Relaxed structures: amorphous Si50P25Ti25 oxide

A learned potential made each cell by melting and quenching, and DFT then relaxed it at 0 K.

A cell of the glass, with its volume free (O68P8Si16Ti8), relaxed in r2SCAN+rVV10:
100
Lattice="11.3728 0 0 0 11.3728 0 0 0 11.3728" pbc="T T T"
O 10.165 0.984 0.129
Ti 4.429 2.836 0.073
P 0.906 6.54 0.093
O 4.778 8.792 0.066
P 3.694 5.897 0.255
O 3.455 4.454 0.616
O 2.315 6.688 0.711
O 8.695 5.751 0.811
Si 8.4 7.329 0.754
Si 10.051 4.909 1.099
Ti 8.462 0.682 1.203
O 11.37 5.918 1.179
O 6.911 7.745 1.154
Si 5.322 7.975 1.329
O 0.67 11.127 1.339
O 4.637 6.491 1.361
O 9.175 10.302 1.454
O 4.815 2.528 1.822
O 6.861 0.647 2.033
O 9.322 7.896 2.001
O 4.345 11.364 2.426
Si 5.4 1.211 2.513
O 10.048 4.213 2.528
P 9.611 9.307 2.516
O 9.215 1.678 2.553
O 4.925 8.755 2.679
O 11.065 9.297 2.9
Ti 1.008 10.7 3.083
O 7.457 3.578 3.272
Si 4.169 10.045 3.319
O 2.551 9.848 3.448
O 1.401 1.19 3.552
Ti 9.212 3.098 3.68
O 8.696 9.613 3.723
O 5.604 1.708 4.059
Si 6.552 2.948 4.452
O 11.174 11.187 4.573
P 0.42 1.225 4.745
O 4.882 10.37 4.724
O 10.804 2.356 4.782
O 8.651 7.299 4.807
O 1.975 6.985 4.909
O 7.86 2.243 5.249
O 5.679 4.042 5.247
O 8.964 4.822 5.222
Si 8.512 8.888 5.177
O 7.054 9.254 5.69
P 9.117 6.17 5.799
Si 5.889 10.349 5.971
O 1.29 1.153 6.051
O 3.425 5.277 6.115
O 10.614 6.526 6.073
P 2.541 6.572 6.179
O 9.64 9.373 6.194
O 6.537 0.378 6.421
Si 4.937 4.766 6.486
Si 7.78 1.406 6.674
O 9.091 0.496 6.921
O 5.724 6.123 6.885
O 3.429 7.652 6.887
O 2.392 10.064 6.857
O 8.409 6.541 7.117
O 5.018 9.754 7.168
Si 1.476 11.352 7.204
O 1.494 6.21 7.31
Si 9.824 10.499 7.358
Si 3.57 9.15 7.503
Si 11.283 6.489 7.565
O 0.013 10.829 7.579
O 4.927 3.722 7.722
O 7.661 2.584 7.757
Ti 6.854 6.513 8.214
O 10.608 5.209 8.315
O 2.238 0.714 8.406
O 11.034 7.814 8.436
O 9.286 9.845 8.737
Ti 6.289 3.251 8.83
O 5.93 1.332 9.037
O 0.787 2.839 8.974
O 7.062 4.997 9.021
O 3.678 9.08 9.119
O 6.161 7.9 9.224
Si 1.91 1.802 9.539
Ti 11.265 4.223 9.651
Ti 10.319 8.787 9.829
O 5.976 10.385 9.843
Si 5.133 8.969 9.872
O 3.181 2.53 10.102
P 6.085 0.491 10.292
O 1.045 5.494 10.332
O 4.059 6.242 10.253
O 11.229 10.305 10.512
O 5.88 3.406 10.656
O 8.953 7.965 10.745
O 1.178 1.025 10.772
O 7.509 0.675 10.885
O 0.352 7.845 11.026
O 10.292 3.972 11.162
O 4.991 0.848 11.276
P 0.052 0.174 11.367

A cell of the glass, with its volume free (O68P8Si16Ti8), relaxed in r2SCAN+rVV10:
100
Lattice="11.0402 0 0 0 11.0402 0 0 0 11.0402" pbc="T T T"
Si 6.065 0.965 0.137
O 8.67 2.957 0.213
O 3.7 8.299 0.206
O 2.698 3.763 0.328
Ti 3.348 10.27 0.274
Si 8.605 10.317 0.261
O 5.119 10.703 0.251
O 3.225 1.272 0.523
O 1.467 10.283 0.503
O 7.794 5.496 0.596
O 0.853 1.901 0.679
O 9.941 0.026 0.782
P 2.33 2.406 0.933
Si 0.444 0.323 1.058
O 4.001 5.961 1.119
Si 10.898 5.955 1.121
Si 8.552 4.197 1.247
O 10.007 7.286 1.274
O 7.978 9.269 1.299
O 6.131 1.682 1.603
O 10.023 4.706 1.721
O 1.301 6.143 1.862
Ti 3.371 4.49 2.153
Ti 8.656 7.9 2.332
O 2.452 2.815 2.434
O 7.651 3.67 2.479
O 4.993 3.849 2.631
O 0.667 0.299 2.699
Si 6.268 2.847 2.685
O 3.139 10.615 2.703
O 2.875 7.88 2.853
P 1.902 6.781 3.185
O 5.593 8.793 3.247
O 7.923 6.466 3.268
P 1.931 11.014 3.541
O 2.72 5.517 3.621
O 9.534 8.663 3.614
Ti 4.106 9.056 3.871
O 0.758 7.257 4.022
O 6.394 2.235 4.223
O 1.576 9.816 4.422
O 2.104 1.184 4.455
Ti 10.934 9.031 4.744
Ti 7.755 5.825 4.909
O 4.249 10.441 5.178
O 10.013 10.638 5.164
O 7.822 4.007 5.265
O 5.971 6.099 5.383
O 4.032 7.708 5.416
P 7.192 2.635 5.506
O 8.421 1.7 5.593
O 1.921 3.818 5.93
O 8.863 6.563 6.046
Si 8.896 0.201 6.121
Ti 2.014 2.053 6.081
P 5.24 7.21 6.136
O 0.163 5.796 6.262
O 6.274 8.34 6.33
O 11.005 8.308 6.326
O 7.473 10.502 6.268
O 6.264 2.617 6.687
Si 3.865 10.862 6.657
O 3.506 1.405 6.849
Si 1.39 5.007 6.903
Si 10.212 7.007 6.936
O 0.593 1.634 7.085
Si 6.47 9.702 7.203
O 2.5 10.073 7.17
O 2.678 5.91 7.264
O 9.464 0.275 7.626
O 5.016 6.719 7.588
O 5.133 10.479 7.6
O 9.05 8.348 7.686
O 4.466 4.139 8.241
Si 3.924 5.642 8.233
Si 10.816 0.871 8.254
O 0.938 4.4 8.362
O 10.454 6.591 8.489
P 1.953 9.76 8.617
O 7.836 2.541 8.713
Ti 6.077 3.169 8.665
O 7.014 9.253 8.692
O 0.73 10.737 8.833
O 1.628 8.364 8.853
P 8.352 8.516 8.982
Si 10.884 5.235 9.217
O 9.544 4.36 9.324
O 6.643 4.833 9.372
O 10.316 1.826 9.456
O 3.089 10.362 9.504
Si 9.074 2.86 9.673
O 3.641 6.269 9.727
O 8.019 7.172 9.653
O 5.616 2.05 10.028
O 9.099 9.406 9.988
Si 7.04 6.037 10.322
O 0.355 5.607 10.686
O 7.558 0.392 10.815
O 5.772 6.983 10.776
P 4.228 6.917 11.004

A cell of the glass, with its volume free (O68P8Si16Ti8), relaxed in r2SCAN+rVV10:
100
Lattice="11.4448 0 0 0 11.4448 0 0 0 11.4448" pbc="T T T"
Si 8.107 4.407 0.485
O 0.774 3.64 0.589
O 8.882 5.795 0.804
O 1.5 1.16 0.938
O 4.162 4.656 0.923
O 11.327 9.948 0.892
O 8.907 3.109 1.067
O 8.943 0.359 1.165
O 5.853 1.351 1.33
O 6.743 4.506 1.344
O 5.462 6.875 1.331
O 6.259 9.358 1.469
Si 0.977 2.479 1.718
Si 5.38 5.297 1.734
O 9.701 8.03 1.651
Si 11.007 8.861 2.01
Si 8.904 6.716 2.114
Ti 9.261 1.768 2.238
O 0.693 7.745 2.333
Si 6.143 7.989 2.289
O 11.035 2.133 2.501
O 3.387 11.286 2.641
P 6.154 1.67 2.742
O 7.552 7.328 2.744
O 2.073 2.992 2.817
O 7.614 1.849 3.146
O 9.474 5.775 3.314
O 5.442 2.893 3.376
O 5.363 5.416 3.396
O 10.756 9.646 3.424
O 5.625 0.497 3.71
O 2.941 6.464 3.738
O 5.296 8.132 3.663
P 4.079 0.177 3.868
Ti 1.362 7.286 3.935
O 2.408 8.994 3.953
O 9.417 0.191 4.1
Ti 2.612 2.941 4.515
Ti 4.509 6.763 4.516
P 9.976 10.355 4.548
O 0.65 5.557 4.571
O 3.439 1.288 4.746
Si 8.964 5.33 4.786
Ti 5.723 4.036 4.871
O 7.55 4.561 4.864
O 4.255 10.43 4.932
O 3.768 4.157 4.995
O 8.933 9.304 5.097
P 3.179 9.338 5.202
O 10.118 4.239 5.303
O 0.522 8.027 5.447
O 0.978 3.237 5.459
P 0.176 4.532 5.56
O 9.129 6.659 5.719
O 11.032 10.499 5.704
O 3.827 8.127 5.832
O 5.469 5.9 5.98
Si 8.634 8.121 6.224
O 2.182 10.019 6.191
Si 0.663 9.386 6.282
O 5.671 2.879 6.359
O 7.047 7.968 6.482
O 0.315 5.035 7.018
Si 6.234 6.725 7.162
O 9.37 8.551 7.598
O 0.447 9.108 7.832
P 5.704 2.894 7.921
O 7.216 5.793 8.028
O 9.441 4.59 8.121
O 7.228 3.184 8.187
O 5.175 7.38 8.226
O 4.817 4 8.44
Si 10.889 5.211 8.41
O 5.417 1.536 8.559
Si 10.663 8.351 8.566
Si 7.951 4.53 8.725
O 10.887 6.775 8.754
O 0.065 4.403 9.621
P 5.474 7.393 9.768
O 1.272 2.078 9.955
O 6.922 7.871 10.015
O 10.665 9.06 10.002
O 2.597 4.325 10.163
O 5.288 5.965 10.233
O 7.966 4.463 10.322
O 1.226 10.947 10.349
O 5.689 10.87 10.419
O 10.1 0.11 10.497
O 7.727 1.14 10.51
Ti 5.37 1.233 10.531
Si 1.186 3.62 10.456
Ti 4.365 4.376 10.508
O 4.648 8.431 10.481
O 3.559 0.98 10.693
Si 1.955 0.885 10.841
O 5.508 3.028 10.752
Si 11.226 10.364 10.776
O 8.155 10.109 10.994
P 8.63 0.11 11.085
Ti 6.354 9.43 11.084

A cell of the glass, with its volume free (O68P8Si16Ti8), relaxed in r2SCAN+rVV10:
100
Lattice="10.9505 0 0 0 10.9505 0 0 0 10.9505" pbc="T T T"
O 1.765 0.002 0.574
Si 6.195 5.036 1.009
O 3.312 8.274 0.99
O 5.987 9.657 1.037
O 9.735 8.43 1.124
Si 5.094 2.249 1.173
Si 0.78 4.717 1.189
O 10.116 4.567 1.251
O 6.296 1.21 1.431
O 7.695 5.234 1.506
O 3.628 1.71 1.595
O 5.344 6.337 1.572
O 5.535 3.715 1.673
O 1.074 6.22 1.765
Si 2.53 0.567 1.917
Si 6.608 10.711 2.103
O 1.502 3.718 2.223
Si 9.068 5.157 2.338
O 8.128 10.19 2.341
Si 3.3 8.668 2.53
O 3.294 10.285 2.606
O 1.293 1.065 2.844
O 7.036 7.647 2.832
O 9.577 6.605 2.936
Ti 8.719 8.537 2.865
P 5.699 6.906 2.983
O 4.623 7.998 3.257
O 2.026 8.132 3.32
Ti 0.633 6.957 3.358
O 8.96 4.22 3.62
O 5.82 10.697 3.551
Si 1.912 4.098 3.746
O 3.494 4.248 3.807
O 10.305 8.768 3.791
O 7.419 1.529 3.876
O 5.728 5.769 3.931
O 10.077 1.722 3.976
P 0.578 1.53 4.149
O 1.105 5.423 4.236
O 4.949 1.989 4.283
P 6.083 1.01 4.465
O 1.318 2.818 4.615
Ti 8.314 2.954 4.714
O 8.052 8.959 4.89
Ti 4.901 3.995 4.985
O 0.968 0.448 5.17
O 6.702 3.67 5.178
O 0.76 7.664 5.527
Ti 10.015 8.5 5.624
O 6.359 0.566 5.871
O 6.1 7.602 5.85
O 3.47 3.053 6.235
O 4.612 5.312 6.198
P 7.442 8.308 6.172
O 9.027 2.812 6.353
O 8.649 7.407 6.546
O 3.432 7.613 6.452
Si 4.849 6.81 6.647
Si 1.891 8.082 6.628
O 10.496 9.825 6.627
Si 0.778 0.078 6.788
O 1.978 9.737 6.829
O 2.245 1.147 7.329
O 7.224 9.309 7.269
O 10.71 1.156 7.45
P 2.592 2.673 7.36
O 4.646 10.323 7.365
Ti 6.5 0.108 7.733
Si 9.323 1.956 7.688
O 1.343 3.518 7.651
O 1.207 7.496 7.949
O 8.119 0.933 8.029
O 5.451 6.698 8.125
O 5.553 1.804 8.196
Ti 3.258 10.296 8.339
O 3.408 2.935 8.722
O 9.617 3.058 8.873
O 10.689 5.647 9.021
O 1.238 10.482 9.124
P 4.502 1.93 9.246
Ti 0.249 3.857 9.188
Si 0.364 7.109 9.245
O 3.4 8.804 9.368
O 6.13 10.443 9.459
O 3.731 0.683 9.63
O 10.132 8.248 9.588
Si 5.408 6.517 9.707
O 0.579 1.773 10.183
O 3.858 6.415 10.172
P 0.802 0.321 10.329
O 6.108 5.191 10.347
O 6.231 7.796 10.252
O 8.205 9.498 10.443
O 5.048 2.567 10.511
O 1.397 7.339 10.452
Si 2.962 7.724 10.485
Si 6.554 9.337 10.499
O 1.247 4.327 10.656
P 9.639 9.135 10.75
O 10.387 10.509 10.791

A cell of the glass, with its volume free (O68P8Si16Ti8), relaxed in r2SCAN+rVV10:
100
Lattice="11.3344 0 0 0 11.3344 0 0 0 11.3344" pbc="T T T"
P 10.714 4.838 0.114
Ti 4.39 11.167 0.075
Si 6.022 4.726 0.21
O 7.133 8.681 0.231
O 7.947 0.264 0.438
O 4.475 5.195 0.391
O 0.953 8.292 0.545
O 2.353 10.81 0.473
P 10.897 8.647 0.783
P 5.789 8.899 0.782
O 4.524 1.267 1.215
O 9.954 7.548 1.43
O 6.843 4.063 1.45
O 11.056 4.935 1.601
O 5.845 10.316 1.591
O 5.353 7.835 1.838
O 10.554 9.753 1.833
Si 7.282 11.182 1.847
O 6.72 1.126 2.66
Si 5.161 1.587 2.651
Ti 9.157 8.736 2.741
O 8.168 10.259 2.8
O 7.782 7.516 2.89
Si 6.372 4.137 3.016
O 5.095 3.158 3.057
O 2.299 5.245 3.061
Si 6.224 7.219 3.07
Ti 0.337 5.647 3.261
O 5.871 5.653 3.251
O 0.738 7.365 3.531
O 4.332 0.879 3.848
O 2.65 2.962 3.992
O 7.407 3.624 4.149
O 9.985 5.745 4.172
P 2.387 4.424 4.343
O 0.928 9.891 4.365
O 5.725 7.938 4.455
O 9.949 8.626 4.544
Si 0.253 8.464 4.595
Si 3.294 1.665 4.784
O 2.011 0.771 4.945
O 0.943 4.625 4.861
O 10.745 0.633 5.12
O 7.693 6.061 5.267
Si 0.811 11.183 5.326
O 8.561 1.643 5.386
O 3.504 4.787 5.358
P 9.197 5.714 5.5
Si 7.958 3.148 5.609
Ti 6.426 7.229 5.934
O 9.195 4.229 5.951
O 0.541 8.019 6.128
P 9.577 0.745 6.189
O 3.894 2.136 6.181
O 9.009 10.635 6.206
O 9.687 6.705 6.515
Ti 9.224 8.783 6.55
O 6.955 3.162 6.846
O 5.109 6.369 6.78
O 7.486 8.417 6.776
Si 3.773 5.471 6.867
O 2.451 6.38 6.9
O 0.928 10.75 6.878
Si 1.57 7.631 7.298
O 9.983 1.331 7.467
O 2.555 8.854 7.617
O 3.453 11.328 7.564
Si 3.715 1.62 7.733
Si 2.171 10.406 7.853
O 2.24 2.214 8.225
O 3.938 4.567 8.176
O 9.888 8.944 8.17
O 5.084 2.061 8.441
O 0.717 7.154 8.632
Ti 6.71 2.967 8.707
O 0.884 4.635 8.759
O 7.822 4.634 9.008
O 7.647 1.579 9.421
O 1.589 10.456 9.381
P 1.152 5.94 9.486
O 8.121 10.186 9.514
Ti 1.202 2.847 9.579
O 8.562 7.302 9.57
Si 9.074 8.864 9.611
O 2.587 6.105 9.929
O 3.348 0.718 10.066
Ti 3.814 4.592 10.104
Si 8.138 5.815 10.058
Si 7.427 0.152 10.212
O 5.684 3.74 10.26
O 5.824 11.301 10.32
P 1.977 0.128 10.51
O 0.889 1.195 10.502
O 2.556 3.428 10.587
O 0.211 5.994 10.736
O 10.151 9.088 10.791
O 11.083 3.517 10.858
O 6.855 5.998 11.028
O 9.275 5.228 11.158
O 4.556 9.192 11.277

A cell of the glass, with its volume free (O68P8Si16Ti8), relaxed in r2SCAN+rVV10:
100
Lattice="11.3398 0 0 0 11.3398 0 0 0 11.3398" pbc="T T T"
O 2.584 5.038 0.134
O 4.588 6.762 0.055
O 4.963 1.838 0.223
P 5.558 3.167 0.272
O 11.284 10.815 0.253
O 3.591 9.164 0.47
O 8.807 6.174 0.581
O 7.864 1.11 0.861
O 0.341 6.102 0.893
Ti 10.371 7.299 0.867
O 1.858 1.118 1.168
Si 3.97 7.759 1.194
O 7.48 8.766 1.302
Ti 7.826 10.662 1.263
Si 1.819 5.712 1.402
O 5.542 3.827 1.717
O 2.62 7.083 1.759
Si 10.954 10.311 1.782
P 8.382 5.585 1.933
O 10.958 8.677 1.873
O 8.311 4.154 2.171
O 9.402 10.682 2.156
O 5.077 8.019 2.334
O 6.124 10.894 2.295
O 7.105 6.371 2.412
Si 6.691 7.976 2.427
O 3.75 0.457 2.484
O 1.698 4.652 2.592
Si 2.022 0.669 2.827
O 9.59 6.287 2.804
O 0.73 10.939 2.762
P 5.128 0.315 3.141
Si 5.378 3.335 3.28
O 5.741 1.737 3.399
O 1.647 2.15 3.422
O 3.851 3.497 3.696
Si 2.251 3.607 3.692
O 7.158 8.574 3.865
O 3.369 6.194 4.228
O 6.277 4.158 4.34
Si 9.718 6.351 4.444
O 2.392 11.337 4.415
O 4.971 10.972 4.521
O 9.588 7.915 4.814
O 3.057 8.675 4.779
O 8.474 5.511 5.024
O 11.154 5.869 4.965
Si 8.189 8.666 5.066
O 9.816 1.032 5.212
O 1.74 4.056 5.18
P 3.584 7.269 5.179
O 8.573 10.222 5.368
Ti 3.37 10.379 5.432
O 5.112 7.52 5.479
Si 7.229 4.614 5.56
O 10.52 3.483 5.727
Si 0.356 4.571 5.759
P 9.618 11.12 6.033
O 10.936 10.305 6.172
O 7.81 3.297 6.319
O 7.51 8.016 6.364
Ti 9.37 2.412 6.578
O 6.443 5.59 6.642
O 2.991 6.984 6.599
Si 6.175 7.183 6.654
O 1.983 10.465 6.89
O 4.474 9.918 7.084
O 0.628 8.322 7.308
P 0.691 9.862 7.3
O 9.123 0.335 7.368
O 0.604 4.959 7.358
O 5.621 7.922 8.045
O 6.704 10.266 8.078
O 10.003 2.692 8.224
O 10.06 6.441 8.243
P 5.409 9.496 8.164
Ti 2.509 7.087 8.352
O 9.083 9.196 8.409
P 11.251 5.583 8.603
O 0.136 10.22 8.666
Ti 10.499 8.347 8.844
O 3.578 5.863 9.12
Ti 8.181 10.806 9.093
O 0.949 6.518 9.229
O 2.731 8.529 9.343
O 7.903 1.239 9.535
O 4.92 9.742 9.607
Si 10.63 2.897 9.701
O 11 4.517 9.656
O 0.588 2.014 9.963
O 2.625 11.028 10.17
Si 3.418 9.669 10.293
O 10.439 8.109 10.601
O 4.907 4.229 10.672
Si 3.905 5.483 10.666
O 8.132 10.296 10.751
Si 8.084 2.055 10.937
O 9.552 2.74 10.874
Ti 1.239 0.597 10.979
O 7.017 3.289 11.077
